Relaxed structures: R-3 In6WO12(11-20) on I4/mmm Cs2HgO2(101)

2 cells of In6WO12(11-20) on 3 of Cs2HgO2(101), with [1-102] along [1-1-1]; the film is strained by +4.8% and −3.3% in the plane and −0.8% along its normal. The learned potential PET-MAD placed the film on the substrate, for up to three pairs of terminations. DFT then relaxed up to 6 Å on each side of the interface, with the rest of the substrate held and the rest of the film rigid, and the same atoms of each slab alone.

The interface (30 Cs, 15 Hg, 48 In, 126 O and 8 W atoms), relaxed in r2SCAN+rVV10:
227
Lattice="2.1788 7.6083 0 -13.0731 0 0 0 0 51.84" pbc="T T F"
Cs -8.715 0.507 6.539
Cs -4.357 0.507 6.539
Cs 0.001 0.507 6.539
O -8.711 3.069 7.577
O -4.353 3.069 7.577
O 0.005 3.069 7.577
Hg -8.716 5 7.846
Hg -4.358 5 7.846
Hg -0.001 5 7.846
O -8.722 6.955 8.191
O -4.364 6.955 8.191
O -0.006 6.955 8.191
Cs -10.898 2.128 9.358
Cs -6.541 2.128 9.358
Cs -2.183 2.128 9.358
Cs -10.896 6.685 10.652
Cs -6.538 6.685 10.652
Cs -2.181 6.685 10.652
O -8.715 1.843 11.547
O -4.358 1.843 11.547
O 0 1.843 11.547
Hg -8.715 3.744 12.115
Hg -4.358 3.744 12.115
Hg 0 3.744 12.115
O -8.715 5.644 12.683
O -4.358 5.644 12.683
O 0 5.644 12.683
Cs -10.894 0.823 13.517
Cs -6.536 0.823 13.517
Cs -2.179 0.823 13.517
Cs -10.894 5.416 14.889
Cs -6.536 5.416 14.889
Cs -2.179 5.416 14.889
O -8.715 0.596 15.723
O -4.358 0.596 15.723
O 0 0.596 15.723
Hg -8.715 2.496 16.291
Hg -4.358 2.496 16.291
Hg 0 2.496 16.291
O -8.715 4.396 16.858
O -4.358 4.396 16.858
O 0 4.396 16.858
Cs -8.715 7.184 17.692
Cs -4.358 7.184 17.692
Cs 0 7.184 17.692
Cs -10.894 4.168 19.064
Cs -6.536 4.168 19.064
Cs -2.179 4.168 19.064
O -10.894 6.956 19.898
O -6.536 6.956 19.898
O -2.179 6.956 19.898
Hg -8.715 1.248 20.466
Hg -4.358 1.248 20.466
Hg 0 1.248 20.466
O -4.37 3.13 21.024
O -8.728 3.109 21.114
O 0.035 3.102 21.115
Cs -0.048 5.903 21.824
Cs -4.327 5.943 21.883
Cs -8.693 5.973 21.87
Cs -2.261 2.783 23.244
Cs -6.493 2.954 23.22
Cs -10.871 2.834 23.29
O -10.987 5.864 23.881
O -2.213 5.505 23.957
O -6.469 5.709 24.042
Hg -0.177 0.074 24.608
Hg -6.185 7.519 24.767
Hg -2.025 7.2 24.923
O -8.155 1.846 25.349
O -0.303 1.97 25.277
Cs -8.842 4.96 25.755
O -3.793 1.232 25.958
Cs 0.199 4.764 26.003
Cs -4.213 4.311 26.08
O -4.702 7.173 27.002
In -7.348 1.652 27.282
In -0.681 1.769 27.335
O -10.557 7.417 27.373
O -1.677 3.598 27.888
In -4.12 0.742 28.017
O -8.052 3.563 28.046
O -5.54 2.271 28.106
O -11.898 2.415 28.083
O -1.825 6.274 28.128
O -7.953 6.218 28.203
In -10.87 0.573 28.299
O -2.04 0.727 28.515
O -8.786 0.897 28.585
In -5.73 6.389 28.616
In 1.218 6.424 28.726
O -10.366 4.86 28.78
O -4.006 4.767 28.928
W -2.178 4.794 29.246
W -8.598 4.706 29.356
O 0.009 4.931 29.702
O -6.588 4.822 29.923
In -5.224 3.142 30.044
In -11.761 3.197 30.043
O -4.131 1.244 30.2
O -10.733 1.259 30.317
O -2.302 3.416 30.493
O -5.127 7.127 30.464
O -8.935 3.389 30.585
O 1.449 7.178 30.586
In -8.598 1.296 30.734
In -2.059 1.336 30.741
O -8.846 5.923 30.867
O -2.279 5.894 30.862
O -6.637 1.935 31.283
O -0.102 1.988 31.274
In -5.413 0.109 31.461
In -11.946 0.13 31.562
In -6.006 5.786 31.891
In 0.484 5.803 31.882
O -4.851 3.941 32.01
O -11.41 3.986 31.982
O -9.142 0.028 32.461
O -2.621 0.039 32.451
In -9.437 4.581 32.689
In -2.9 4.581 32.689
O -10.671 6.425 32.911
O -4.134 6.425 32.911
O -8.904 2.557 33.092
O -2.367 2.557 33.092
In -6.449 2.759 33.18
In 0.088 2.759 33.18
O -7.332 4.782 33.172
O -0.795 4.782 33.172
O -11.368 1.224 33.368
O -4.831 1.224 33.368
W -9.536 1.04 34.038
W -2.999 1.04 34.038
O -7.722 0.841 34.712
O -1.186 0.841 34.712
O -9.569 4.899 34.899
O -3.032 4.899 34.899
In -10.431 6.933 34.889
In -3.894 6.933 34.889
O -8.01 7.13 34.99
O -1.473 7.13 34.99
O -6.235 3.26 35.163
O 0.302 3.26 35.163
In -7.466 5.106 35.381
In -0.929 5.106 35.381
O -9.958 2.033 35.625
O -3.421 2.033 35.625
O -5.518 5.73 35.99
O 1.018 5.73 35.99
In -10.878 3.897 36.186
In -4.341 3.897 36.186
In -7.113 1.989 36.603
In -0.577 1.989 36.603
O -12.474 0.153 36.795
O -5.938 0.153 36.795
O -8.035 3.851 37.16
O -1.499 3.851 37.16
In -10.526 0.777 37.401
In -3.99 0.777 37.401
O -11.76 2.621 37.624
O -5.224 2.621 37.624
O -7.814 6.362 37.804
O -1.278 6.362 37.804
O -8.421 0.978 37.884
O -1.885 0.978 37.884
In -5.359 6.563 37.892
In 1.177 6.563 37.892
O -10.278 5.028 38.08
O -3.742 5.028 38.08
W -8.446 4.844 38.751
W -1.91 4.844 38.751
O -6.633 4.645 39.424
O -0.096 4.645 39.424
O -10.658 1.095 39.611
O -4.122 1.095 39.611
In -11.521 3.129 39.602
In -4.984 3.129 39.602
O -9.099 3.326 39.703
O -2.563 3.326 39.703
O -5.146 7.064 39.875
O 1.391 7.064 39.875
In -8.555 1.302 40.093
In -2.019 1.302 40.093
O -8.869 5.837 40.337
O -2.332 5.837 40.337
O -6.604 1.908 40.704
O -0.067 1.908 40.704
In -11.919 0.1 40.952
In -5.383 0.1 40.952
In -6.001 5.793 41.272
In 0.536 5.793 41.272
O -11.358 3.885 41.539
O -4.822 3.885 41.539
O -9.231 0.019 41.916
O -2.695 0.019 41.916
In -9.392 4.538 42.026
In -2.855 4.538 42.026
O -10.675 6.324 42.292
O -4.138 6.324 42.292
O -8.887 2.5 42.469
O -2.351 2.5 42.469
O -7.288 4.724 42.471
O -0.751 4.724 42.471
In -6.437 2.695 42.641
In 0.099 2.695 42.641
O -11.542 1.086 42.945
O -5.005 1.086 42.945
W -9.369 1.04 43.583
W -2.832 1.04 43.583
O -7.701 0.697 44.118
O -1.164 0.697 44.118
In -10.249 7.022 44.2
In -3.712 7.022 44.2
O -9.322 4.939 44.271
O -2.785 4.939 44.271
In -7.202 5.269 44.544
In -0.665 5.269 44.544
O -8.039 7.181 44.557
O -1.502 7.181 44.557
O -6.352 3.33 44.659
O 0.185 3.33 44.659
O -9.93 2.159 44.94
O -3.393 2.159 44.94
In -10.939 3.91 45.043
In -4.402 3.91 45.043
O -5.208 5.808 45.272
O 1.329 5.808 45.272

The strained slab of R-3 In6WO12(11-20) alone (48 In, 96 O and 8 W atoms), relaxed in r2SCAN+rVV10:
152
Lattice="2.1788 7.6083 0 -13.0731 0 0 0 0 32" pbc="T T F"
O -12.783 0.061 7.136
O -6.245 0.06 7.136
In -7.056 1.957 7.358
In -0.52 1.958 7.359
O -8.063 3.708 7.462
O -1.526 3.709 7.461
O -11.646 2.537 7.741
O -5.11 2.537 7.741
O -7.768 6.3 7.832
O -1.231 6.3 7.831
In -10.791 0.598 7.859
In -4.254 0.598 7.859
O -8.679 0.946 8.131
O -2.142 0.946 8.131
In -5.563 6.464 8.2
In 0.974 6.464 8.2
O -10.276 5.194 8.282
O -3.739 5.194 8.282
W -8.61 4.836 8.817
W -2.074 4.836 8.817
O 0.091 4.786 9.45
O -6.446 4.786 9.45
In -11.541 3.179 9.747
In -5.005 3.179 9.747
O -10.698 1.145 9.928
O -4.162 1.145 9.928
O -9.108 3.382 9.943
O -2.571 3.383 9.943
O -5.143 7.16 10.105
O 1.394 7.161 10.105
In -8.603 1.34 10.377
In -2.067 1.34 10.377
O -8.746 5.865 10.48
O -2.21 5.865 10.48
O -6.634 1.992 10.85
O -0.098 1.992 10.85
In -11.993 0.082 11.123
In -5.457 0.082 11.123
In -6.072 5.773 11.44
In 0.465 5.773 11.44
O -11.384 3.96 11.686
O -4.847 3.96 11.686
O -9.122 0.024 12.081
O -2.586 0.024 12.081
In -9.434 4.573 12.292
In -2.897 4.573 12.292
O -10.668 6.417 12.514
O -4.131 6.417 12.514
O -8.9 2.55 12.694
O -2.364 2.55 12.694
In -6.446 2.751 12.782
In 0.091 2.751 12.782
O -7.329 4.774 12.774
O -0.792 4.774 12.774
O -11.365 1.216 12.97
O -4.828 1.216 12.97
W -9.533 1.032 13.641
W -2.996 1.032 13.641
O -7.719 0.833 14.314
O -1.183 0.833 14.314
O -9.566 4.892 14.501
O -3.029 4.892 14.501
In -10.428 6.925 14.492
In -3.891 6.925 14.492
O -8.007 7.122 14.593
O -1.47 7.122 14.593
O -6.232 3.252 14.765
O 0.305 3.252 14.765
In -7.463 5.098 14.983
In -0.926 5.098 14.983
O -9.955 2.025 15.227
O -3.418 2.025 15.227
O -5.515 5.722 15.592
O 1.021 5.722 15.592
In -10.875 3.889 15.788
In -4.338 3.889 15.788
In -7.11 1.981 16.206
In -0.574 1.981 16.206
O -12.471 0.145 16.398
O -5.935 0.145 16.398
O -8.032 3.843 16.763
O -1.496 3.843 16.763
In -10.523 0.769 17.004
In -3.986 0.769 17.004
O -11.757 2.613 17.226
O -5.221 2.613 17.226
O -7.811 6.354 17.406
O -1.274 6.354 17.406
O -8.418 0.97 17.486
O -1.882 0.97 17.486
In -5.356 6.555 17.495
In 1.18 6.555 17.495
O -10.275 5.02 17.683
O -3.739 5.02 17.683
W -8.443 4.836 18.353
W -1.907 4.836 18.353
O -6.63 4.637 19.026
O -0.093 4.637 19.026
O -10.655 1.087 19.213
O -4.119 1.087 19.213
In -11.517 3.121 19.204
In -4.981 3.121 19.204
O -9.096 3.318 19.305
O -2.559 3.318 19.305
O -5.142 7.056 19.478
O 1.394 7.056 19.478
In -8.552 1.294 19.695
In -2.016 1.294 19.695
O -8.866 5.829 19.939
O -2.329 5.829 19.939
O -6.601 1.9 20.306
O -0.064 1.9 20.306
In -11.916 0.092 20.554
In -5.38 0.092 20.554
In -5.998 5.785 20.874
In 0.539 5.785 20.874
O -11.355 3.877 21.141
O -4.819 3.877 21.141
O -9.228 0.011 21.518
O -2.692 0.011 21.518
In -9.388 4.53 21.628
In -2.852 4.53 21.628
O -10.671 6.316 21.894
O -4.135 6.316 21.894
O -8.884 2.492 22.071
O -2.348 2.492 22.071
O -7.285 4.717 22.073
O -0.748 4.717 22.073
In -6.434 2.688 22.243
In 0.103 2.688 22.243
O -11.539 1.078 22.547
O -5.002 1.078 22.547
W -9.366 1.032 23.185
W -2.829 1.032 23.185
O -7.698 0.689 23.72
O -1.161 0.689 23.72
In -10.246 7.015 23.802
In -3.709 7.015 23.802
O -9.319 4.931 23.873
O -2.782 4.931 23.873
In -7.199 5.261 24.147
In -0.662 5.261 24.147
O -8.036 7.173 24.16
O -1.499 7.173 24.16
O -6.349 3.322 24.262
O 0.188 3.322 24.262
O -9.927 2.151 24.542
O -3.39 2.151 24.542
In -10.936 3.902 24.645
In -4.399 3.902 24.645
O -5.205 5.8 24.874
O 1.332 5.8 24.874
